Relaxed structures from a DFT study of the Nb vacancy at the top of the slip by 1/2[1-11] on (110) in Nb (Im-3m)

They can include metastable forms and reference structures, such as a clean host or a free molecule. Learned potentials proposed many of the starting structures, and made any amorphous part.

A guest at one site (Nb107), relaxed in r2SCAN with the slip held:
107
Lattice="7.6295 -5.3949 0 1.9074 10.7897 0 -1.4305 0 21.1812" pbc="T T T"
Nb 5.715 -4.046 1.063
Nb 4.78 -1.36 1.07
Nb 7.642 -1.366 1.092
Nb 1.92 -1.349 1.067
Nb 0.974 1.332 1.054
Nb 3.83 1.337 1.107
Nb 6.672 1.344 1.125
Nb 2.859 4.049 1.126
Nb 5.702 4.065 1.12
Nb 8.573 4.057 1.068
Nb 1.894 6.754 1.107
Nb 4.752 6.763 1.088
Nb 3.818 -2.697 3.425
Nb 6.74 -2.729 3.424
Nb 0.001 -0.004 3.397
Nb 2.885 0.018 3.421
Nb 1.925 2.686 3.438
Nb 7.606 2.71 3.446
Nb 0.949 5.395 3.45
Nb 6.656 5.379 3.425
Nb 2.802 8.121 3.432
Nb 5.76 -0.035 3.474
Nb 4.765 2.7 3.491
Nb 3.775 5.43 3.481
Nb 5.687 -4.031 5.693
Nb 1.948 -1.365 5.692
Nb 4.85 -1.386 5.798
Nb 7.702 -1.439 5.798
Nb 1.016 1.245 5.798
Nb 3.881 1.33 5.81
Nb 6.675 1.312 5.796
Nb 2.855 4.085 5.794
Nb 5.655 4.069 5.814
Nb 8.525 4.147 5.802
Nb 1.829 6.829 5.801
Nb 4.688 6.783 5.81
Nb 6.954 -3.402 8.027
Nb 2.844 0.104 8.048
Nb 6.688 5.296 8.048
Nb 2.608 8.755 8.016
Nb 3.822 -2.695 8.057
Nb 5.831 -0.323 8.149
Nb 7.488 2.568 8.12
Nb 2.045 2.835 8.118
Nb 3.695 5.722 8.147
Nb 4.756 2.71 8.186
Nb 0.955 5.405 8.166
Nb 5.268 -2.673 10.431
Nb 1.353 0.033 10.39
Nb 8.175 5.374 10.395
Nb 4.261 8.077 10.428
Nb 4.261 -0.005 10.52
Nb 0.413 2.798 10.505
Nb 5.278 5.396 10.519
Nb 1.497 7.994 10.508
Nb 7.125 0.118 10.655
Nb 3.332 2.619 10.667
Nb 6.205 2.764 10.668
Nb 2.424 5.27 10.656
Nb -0.51 1.361 12.798
Nb 2.414 9.427 12.795
Nb 3.324 -1.355 12.858
Nb 6.149 -1.323 12.898
Nb 2.345 1.322 12.882
Nb 1.402 4.027 12.914
Nb 7.195 4.072 12.877
Nb 3.386 6.722 12.894
Nb 0.504 6.756 12.917
Nb 6.209 6.754 12.856
Nb 5.226 1.357 12.973
Nb 4.318 4.039 12.972
Nb 5.238 -2.695 15.181
Nb 1.413 0.012 15.166
Nb 4.27 0.014 15.236
Nb 0.457 2.71 15.217
Nb 5.266 5.389 15.23
Nb 8.124 5.382 15.163
Nb 1.453 8.073 15.213
Nb 4.295 8.094 15.181
Nb 7.147 0.004 15.263
Nb 3.327 2.706 15.276
Nb 6.208 2.692 15.267
Nb 2.395 5.384 15.262
Nb 3.333 -1.343 17.549
Nb -0.477 1.347 17.536
Nb 6.208 6.738 17.54
Nb 2.398 9.438 17.533
Nb 6.19 -1.346 17.578
Nb 2.374 1.362 17.578
Nb 5.237 1.356 17.626
Nb 4.287 4.046 17.624
Nb 7.167 4.031 17.567
Nb 1.421 4.053 17.608
Nb 0.479 6.735 17.599
Nb 3.345 6.742 17.578
Nb 5.256 -2.713 19.894
Nb 1.439 -0.003 19.895
Nb 4.292 -0.004 19.943
Nb 7.141 0 19.948
Nb 0.477 2.696 19.925
Nb 6.188 2.699 19.949
Nb 5.247 5.4 19.92
Nb 8.116 5.385 19.871
Nb 1.431 8.1 19.915
Nb 4.301 8.092 19.892
Nb 3.33 2.705 19.968
Nb 2.374 5.406 19.962

A guest at one site (Nb107), relaxed in r2SCAN with the slip held:
107
Lattice="7.6295 -5.3949 0 1.9074 10.7897 0 -1.4305 0 21.1812" pbc="T T T"
Nb 5.736 -4.073 1.102
Nb 4.768 -1.351 1.067
Nb 1.878 -1.346 1.1
Nb 7.659 -1.349 1.096
Nb 0.954 1.35 1.122
Nb 6.672 1.342 1.099
Nb 3.803 1.375 1.098
Nb 2.853 4.036 1.096
Nb 5.721 4.046 1.1
Nb 8.589 4.056 1.103
Nb 1.907 6.743 1.091
Nb 4.772 6.752 1.1
Nb 6.63 -2.674 3.38
Nb 2.907 -0.025 3.382
Nb 7.643 2.708 3.422
Nb 0.949 5.382 3.443
Nb 3.799 5.383 3.418
Nb 2.867 8.106 3.445
Nb 3.804 -2.708 3.465
Nb 5.733 0.01 3.464
Nb 0.047 0.061 3.538
Nb 1.86 2.636 3.533
Nb 4.761 2.692 3.451
Nb 6.684 5.402 3.454
Nb 5.817 -4.044 5.74
Nb 7.642 -1.477 5.735
Nb 4.768 -1.347 5.746
Nb 1.893 -1.226 5.738
Nb 6.68 1.345 5.737
Nb 3.719 1.353 5.728
Nb 5.722 4.048 5.747
Nb 8.56 3.997 5.746
Nb 2.882 4.095 5.742
Nb 1.909 6.74 5.746
Nb 4.768 6.746 5.737
Nb 3.791 -2.717 8.044
Nb 0.047 0.023 7.964
Nb 5.747 0.03 8.039
Nb 1.859 2.662 7.964
Nb 6.612 -2.684 8.125
Nb 2.922 -0.014 8.116
Nb 4.758 2.695 8.062
Nb 7.649 2.711 8.094
Nb 0.944 5.362 8.072
Nb 3.8 5.382 8.095
Nb 6.686 5.404 8.066
Nb 2.872 8.118 8.072
Nb 1.399 -0.011 10.531
Nb 0.511 2.72 10.53
Nb 3.322 2.695 10.535
Nb 8.136 5.402 10.536
Nb 5.244 -2.703 10.59
Nb 4.287 -0.005 10.584
Nb 7.143 0.017 10.57
Nb 6.191 2.698 10.573
Nb 2.376 5.401 10.589
Nb 5.256 5.386 10.575
Nb 1.436 8.092 10.592
Nb 4.291 8.072 10.571
Nb 3.332 -1.351 12.919
Nb 6.203 -1.347 12.92
Nb -0.465 1.35 12.912
Nb 2.375 1.351 12.908
Nb 5.233 1.35 12.916
Nb 1.433 4.046 12.914
Nb 4.29 4.047 12.923
Nb 7.155 4.045 12.921
Nb 0.474 6.742 12.927
Nb 3.34 6.743 12.925
Nb 6.213 6.741 12.919
Nb 2.38 9.441 12.918
Nb 5.251 -2.699 15.237
Nb 1.431 -0.001 15.237
Nb 4.281 0 15.239
Nb 7.146 0 15.24
Nb 0.479 2.701 15.239
Nb 3.336 2.703 15.24
Nb 6.193 2.695 15.246
Nb 2.389 5.399 15.244
Nb 5.253 5.393 15.244
Nb 8.111 5.391 15.245
Nb 1.428 8.09 15.246
Nb 4.296 8.091 15.244
Nb 6.199 -1.354 17.591
Nb 3.338 -1.347 17.589
Nb -0.476 1.347 17.59
Nb 5.238 1.348 17.599
Nb 2.372 1.353 17.593
Nb 4.291 4.048 17.595
Nb 7.15 4.036 17.598
Nb 1.433 4.056 17.59
Nb 0.474 6.744 17.591
Nb 3.345 6.744 17.602
Nb 6.214 6.74 17.596
Nb 2.385 9.444 17.597
Nb 5.245 -2.695 19.947
Nb 1.432 -0.003 19.948
Nb 4.291 0.002 19.922
Nb 7.15 -0.001 19.931
Nb 0.48 2.7 19.93
Nb 3.336 2.7 19.939
Nb 6.197 2.694 19.946
Nb 2.386 5.4 19.944
Nb 5.249 5.396 19.942
Nb 8.107 5.391 19.936
Nb 1.427 8.091 19.939
Nb 4.291 8.089 19.923

A guest at one site (Nb107), relaxed in r2SCAN with the slip held:
107
Lattice="7.6295 -5.3949 0 1.9074 10.7897 0 -1.4305 0 21.1812" pbc="T T T"
Nb 5.686 -4.018 1.029
Nb 1.952 -1.385 1.027
Nb 7.625 -1.362 1.104
Nb 4.781 -1.337 1.121
Nb 3.804 1.339 1.101
Nb 6.68 1.366 1.072
Nb 2.845 4.032 1.071
Nb 5.729 4.057 1.104
Nb 4.762 6.728 1.12
Nb 1.909 6.759 1.104
Nb 0.915 1.283 1.199
Nb 8.626 4.115 1.203
Nb 6.715 -2.821 3.413
Nb 3.816 -2.701 3.404
Nb 2.733 -0.006 3.404
Nb 5.715 -0.007 3.415
Nb 7.586 2.639 3.419
Nb 4.767 2.699 3.42
Nb 1.949 2.76 3.419
Nb 0.953 5.396 3.419
Nb 3.819 5.405 3.412
Nb 6.806 5.398 3.416
Nb 2.825 8.214 3.408
Nb 0.922 1.283 5.607
Nb 8.621 4.109 5.612
Nb 7.631 -1.361 5.71
Nb 4.778 -1.34 5.679
Nb 3.805 1.342 5.711
Nb 6.681 1.362 5.742
Nb 2.853 4.035 5.743
Nb 5.731 4.055 5.713
Nb 4.757 6.735 5.679
Nb 1.902 6.754 5.708
Nb 5.691 -4.012 5.757
Nb 1.943 -1.384 5.755
Nb 0.005 -0.006 8.029
Nb 3.814 -2.697 8.061
Nb 6.71 -2.704 8.055
Nb 2.849 0.008 8.053
Nb 5.717 -0.009 8.059
Nb 1.904 2.693 8.063
Nb 4.768 2.703 8.07
Nb 7.633 2.704 8.059
Nb 0.951 5.395 8.073
Nb 3.815 5.407 8.059
Nb 6.692 5.388 8.051
Nb 2.827 8.093 8.057
Nb 5.245 -2.694 10.559
Nb 1.422 0 10.563
Nb 4.284 -0.002 10.567
Nb 7.147 0.008 10.575
Nb 0.476 2.709 10.569
Nb 3.338 2.693 10.575
Nb 6.199 2.696 10.572
Nb 2.39 5.392 10.574
Nb 5.254 5.39 10.564
Nb 8.115 5.397 10.561
Nb 1.427 8.089 10.569
Nb 4.296 8.087 10.559
Nb 3.338 -1.35 12.921
Nb 6.193 -1.347 12.923
Nb 2.382 1.349 12.918
Nb 5.242 1.345 12.927
Nb -0.481 1.353 12.918
Nb 1.43 4.048 12.924
Nb 4.293 4.048 12.924
Nb 7.154 4.045 12.921
Nb 0.478 6.744 12.922
Nb 3.346 6.743 12.92
Nb 6.199 6.743 12.917
Nb 2.389 9.439 12.914
Nb 5.246 -2.702 15.245
Nb 1.423 0.002 15.242
Nb 7.151 0.001 15.245
Nb 0.476 2.705 15.243
Nb 3.338 2.698 15.244
Nb 6.198 2.691 15.247
Nb 5.255 5.393 15.246
Nb 8.107 5.394 15.234
Nb 1.431 8.096 15.245
Nb 4.292 8.09 15.237
Nb 4.288 -0.001 15.253
Nb 2.389 5.395 15.252
Nb 3.339 -1.349 17.582
Nb 6.199 -1.345 17.6
Nb 2.383 1.347 17.596
Nb 5.243 1.349 17.607
Nb -0.474 1.35 17.587
Nb 1.43 4.048 17.608
Nb 4.289 4.046 17.601
Nb 7.154 4.046 17.592
Nb 0.476 6.744 17.601
Nb 3.337 6.741 17.584
Nb 6.197 6.744 17.606
Nb 2.39 9.437 17.606
Nb 5.283 -2.7 19.939
Nb 1.418 0.023 19.936
Nb 4.285 -0.008 19.945
Nb 7.149 0.006 19.943
Nb 0.468 2.684 19.941
Nb 3.332 2.699 19.939
Nb 6.201 2.714 19.943
Nb 2.387 5.405 19.946
Nb 5.261 5.366 19.94
Nb 1.399 8.095 19.939
Nb 4.3 8.088 19.918
Nb 8.11 5.393 19.959

A guest at one site (Nb107), relaxed in r2SCAN with the slip held:
107
Lattice="7.6295 -5.3949 0 1.9074 10.7897 0 -1.4305 0 21.1812" pbc="T T T"
Nb 5.863 -4.039 1.077
Nb 7.669 -1.473 1.07
Nb 4.768 -1.349 1.077
Nb 1.868 -1.224 1.076
Nb 3.675 1.341 1.072
Nb 6.667 1.341 1.078
Nb 5.722 4.046 1.079
Nb 8.539 3.982 1.079
Nb 2.905 4.11 1.082
Nb 1.906 6.744 1.078
Nb 4.777 6.751 1.077
Nb 0.032 0.059 3.297
Nb 1.874 2.638 3.298
Nb 3.805 -2.709 3.368
Nb 5.731 0.011 3.366
Nb 4.759 2.685 3.396
Nb 7.639 2.71 3.427
Nb 0.95 5.381 3.39
Nb 3.809 5.384 3.426
Nb 6.684 5.403 3.395
Nb 2.866 8.109 3.394
Nb 6.637 -2.668 3.452
Nb 2.899 -0.028 3.452
Nb 5.732 -4.075 5.719
Nb 7.654 -1.355 5.715
Nb 1.883 -1.343 5.719
Nb 4.769 -1.35 5.728
Nb 6.676 1.337 5.716
Nb 0.951 1.351 5.686
Nb 3.803 1.377 5.716
Nb 2.858 4.04 5.718
Nb 5.721 4.045 5.724
Nb 8.586 4.055 5.721
Nb 1.908 6.745 5.717
Nb 4.77 6.752 5.716
Nb 3.816 -2.689 8.08
Nb 6.678 -2.707 8.059
Nb -0.001 -0.006 8.071
Nb 2.867 0.009 8.056
Nb 5.725 -0.011 8.081
Nb 1.905 2.703 8.071
Nb 4.77 2.7 8.074
Nb 7.626 2.689 8.072
Nb 0.953 5.394 8.068
Nb 3.814 5.404 8.072
Nb 6.672 5.391 8.076
Nb 2.859 8.096 8.07
Nb 5.246 -2.697 10.577
Nb 1.437 -0.003 10.573
Nb 4.283 -0.001 10.581
Nb 7.147 0.007 10.581
Nb 0.474 2.7 10.58
Nb 3.337 2.698 10.579
Nb 6.198 2.702 10.584
Nb 2.385 5.395 10.58
Nb 5.248 5.39 10.582
Nb 8.112 5.397 10.585
Nb 1.432 8.093 10.581
Nb 4.294 8.082 10.58
Nb 6.198 -1.352 12.936
Nb 3.337 -1.348 12.931
Nb -0.474 1.349 12.929
Nb 5.238 1.349 12.941
Nb 2.375 1.351 12.934
Nb 4.291 4.048 12.931
Nb 7.154 4.04 12.936
Nb 1.431 4.052 12.931
Nb 0.476 6.742 12.93
Nb 3.343 6.744 12.938
Nb 6.209 6.742 12.938
Nb 2.386 9.443 12.934
Nb 4.289 0.004 15.246
Nb 4.294 8.09 15.248
Nb 5.242 -2.694 15.272
Nb 1.432 -0.006 15.269
Nb 7.15 0.001 15.258
Nb 0.477 2.7 15.252
Nb 3.337 2.702 15.26
Nb 6.197 2.696 15.265
Nb 2.386 5.398 15.264
Nb 5.247 5.397 15.259
Nb 8.108 5.391 15.257
Nb 1.432 8.086 15.26
Nb 6.232 -1.35 17.613
Nb 3.341 -1.345 17.592
Nb -0.473 1.344 17.634
Nb 5.233 1.344 17.612
Nb 2.368 1.379 17.614
Nb 1.419 4.033 17.611
Nb 4.29 4.05 17.606
Nb 7.16 4.055 17.613
Nb 0.474 6.741 17.606
Nb 6.217 6.714 17.613
Nb 3.344 6.754 17.614
Nb 2.354 9.439 17.612
Nb 5.204 -2.668 19.884
Nb 1.475 -0.036 19.886
Nb 6.204 2.713 19.919
Nb 2.372 5.381 19.919
Nb 4.299 0.015 19.978
Nb 7.147 -0.01 19.953
Nb 3.328 2.692 19.954
Nb 5.256 5.404 19.953
Nb 1.434 8.103 19.955
Nb 4.285 8.078 19.981
Nb 6.247 -5.331 20.055
Nb 0.432 2.632 20.06

A guest at one site (Nb107), relaxed in r2SCAN with the slip held:
107
Lattice="7.6295 -5.3949 0 1.9074 10.7897 0 -1.4305 0 21.1812" pbc="T T T"
Nb 1.953 -1.287 0.946
Nb 3.768 1.278 0.937
Nb 5.714 -4.058 1.027
Nb 7.634 -1.33 1.023
Nb 6.668 1.342 1.045
Nb 2.857 4.034 1.047
Nb 4.809 -1.379 1.106
Nb 0.906 1.387 1.115
Nb 5.718 4.031 1.083
Nb 8.596 4.052 1.053
Nb 1.919 6.757 1.085
Nb 4.774 6.751 1.05
Nb 3.781 -2.695 3.398
Nb 6.67 -2.693 3.419
Nb 0.013 -0.023 3.401
Nb 2.862 -0.001 3.373
Nb 5.707 0.029 3.391
Nb 1.935 2.693 3.395
Nb 4.765 2.682 3.393
Nb 7.634 2.7 3.407
Nb 0.949 5.389 3.397
Nb 3.816 5.39 3.403
Nb 6.68 5.401 3.402
Nb 2.871 8.103 3.401
Nb 5.719 -4.046 5.737
Nb 1.908 -1.352 5.729
Nb 4.768 -1.351 5.709
Nb 7.629 -1.346 5.733
Nb 3.816 1.35 5.721
Nb 6.678 1.349 5.721
Nb 0.952 1.352 5.712
Nb 2.862 4.043 5.722
Nb 5.723 4.048 5.72
Nb 8.585 4.051 5.728
Nb 1.908 6.74 5.724
Nb 4.766 6.741 5.727
Nb 3.812 -2.696 8.079
Nb 6.676 -2.689 8.079
Nb 0.008 0.002 8.074
Nb 2.865 -0.006 8.08
Nb 5.712 0.006 8.074
Nb 1.908 2.692 8.074
Nb 4.774 2.699 8.073
Nb 7.629 2.703 8.079
Nb 0.947 5.391 8.074
Nb 3.816 5.386 8.083
Nb 6.682 5.406 8.079
Nb 2.856 8.081 8.085
Nb 5.246 -2.705 10.586
Nb 1.426 0.004 10.585
Nb 4.283 0 10.591
Nb 7.147 -0.012 10.587
Nb 0.48 2.695 10.587
Nb 3.343 2.709 10.581
Nb 6.199 2.693 10.587
Nb 2.384 5.404 10.583
Nb 5.252 5.401 10.592
Nb 8.116 5.387 10.592
Nb 1.425 8.089 10.593
Nb 4.291 8.099 10.592
Nb 6.202 -1.35 12.927
Nb 5.243 1.344 12.938
Nb 2.384 1.351 12.937
Nb 1.434 4.048 12.939
Nb 4.292 4.049 12.942
Nb 7.15 4.046 12.944
Nb 0.476 6.741 12.947
Nb 3.337 6.747 12.945
Nb 6.198 6.742 12.932
Nb 2.382 9.44 12.945
Nb 3.34 -1.351 12.953
Nb -0.476 1.351 12.957
Nb 5.25 -2.701 15.247
Nb 1.429 0.001 15.293
Nb 4.278 0.023 15.265
Nb 7.15 -0.006 15.264
Nb 0.511 2.695 15.269
Nb 3.329 2.685 15.265
Nb 6.194 2.694 15.26
Nb 2.384 5.399 15.263
Nb 5.25 5.401 15.269
Nb 8.119 5.367 15.274
Nb 1.434 8.108 15.273
Nb 4.262 8.097 15.271
Nb 3.383 -1.387 17.55
Nb 6.207 -1.336 17.638
Nb 5.233 1.342 17.613
Nb -0.519 1.38 17.559
Nb 1.426 4.038 17.616
Nb 4.281 4.031 17.581
Nb 7.161 4.053 17.621
Nb 6.194 6.725 17.643
Nb 0.483 6.759 17.583
Nb 3.343 6.755 17.62
Nb 2.338 1.286 17.72
Nb 2.43 9.511 17.729
Nb 5.245 -2.697 19.923
Nb 2.346 -2.581 19.92
Nb -1.29 0.009 19.938
Nb 4.152 -0.009 19.91
Nb 7.141 -0.007 19.921
Nb 0.514 2.582 19.927
Nb 6.199 2.696 19.924
Nb 3.383 2.763 19.922
Nb 2.385 5.394 19.924
Nb 5.257 5.401 19.926
Nb 1.386 8.026 19.925
